Relaxed surfaces of NaBaBiB2O6 (P-1)

Miller indices refer to the conventional cell with roughly a = 5.4 Å, b = 5.4 Å, c = 12.2 Å, alpha = 78.3°, beta = 88.4°, gamma = 60.4°. A slab's termination, or an adsorbate's site, needn't be the most stable one. Unless it was free, the lattice is the bulk crystal's, which may come from another functional.

A (001) slab (4 B, 2 Ba, 2 Bi, 2 Na and 12 O atoms), relaxed in r2SCAN+rVV10:
22
Lattice="5.3656 0 0 2.6672 4.683 0 0 0 25.801" pbc="T T F"
Na 4.552 0.142 7.919
O 5.82 3.135 8.317
O 3.685 2.092 8.533
B 4.474 3.231 8.56
O 3.872 4.438 8.889
Bi 1.77 1.803 9.704
B 4.399 0.32 11.427
O 3.181 0.994 11.45
O 7.081 3.623 11.431
O 5.571 1.046 11.502
Ba 4.373 3.449 11.997
Ba 1.675 1.879 13.804
O 5.842 4.282 14.299
B 4.347 0.324 14.374
O 4.332 1.705 14.37
O 2.867 4.334 14.351
Bi 4.277 3.525 16.097
O 2.175 0.89 16.912
B 1.573 2.096 17.241
O 2.362 3.236 17.268
O 5.593 2.193 17.484
Na 4.194 0.503 17.882

A (001) slab (8 B, 4 Ba, 4 Bi, 4 Na and 24 O atoms), relaxed in r2SCAN+rVV10 with the first 24 atoms held:
44
Lattice="5.3656 0 0 2.6672 4.683 0 0 0 37.7004" pbc="T T F"
Ba 4.38 3.445 11.983
Ba 1.667 1.883 13.818
O 5.836 4.289 14.283
B 4.333 0.33 14.386
O 4.336 1.706 14.402
O 2.858 4.328 14.36
Bi 4.202 3.581 16.084
O 2.048 1.019 16.711
B 1.492 2.186 17.219
O 2.277 3.331 17.204
O 5.558 2.272 17.644
Na 4.042 0.564 17.901
Na 5.045 2.745 19.799
O 3.529 1.037 20.056
B 2.23 1.123 20.482
O 4.111 4.661 20.496
O 1.673 2.29 20.989
Bi 7.552 4.411 21.616
O 4.75 1.603 23.299
B 4.754 2.979 23.314
O 3.53 3.664 23.341
O 5.918 3.703 23.417
Ba 2.054 1.426 23.882
Ba 7.374 4.547 25.717
Na 4.564 0.122 7.923
O 5.824 3.114 8.305
O 3.687 2.075 8.525
B 4.481 3.212 8.558
O 3.881 4.416 8.906
Bi 1.779 1.792 9.704
B 4.405 0.316 11.425
O 3.187 0.992 11.445
O 7.085 3.62 11.419
O 5.576 1.041 11.51
O 3.511 2.268 26.191
O 5.9 2.317 26.256
B 4.682 2.992 26.276
O 4.669 4.372 26.281
Bi 1.942 1.517 27.997
O 2.507 3.576 28.794
B 4.606 0.097 29.142
O 5.4 1.234 29.175
O 3.263 0.195 29.395
Na 4.523 3.187 29.777
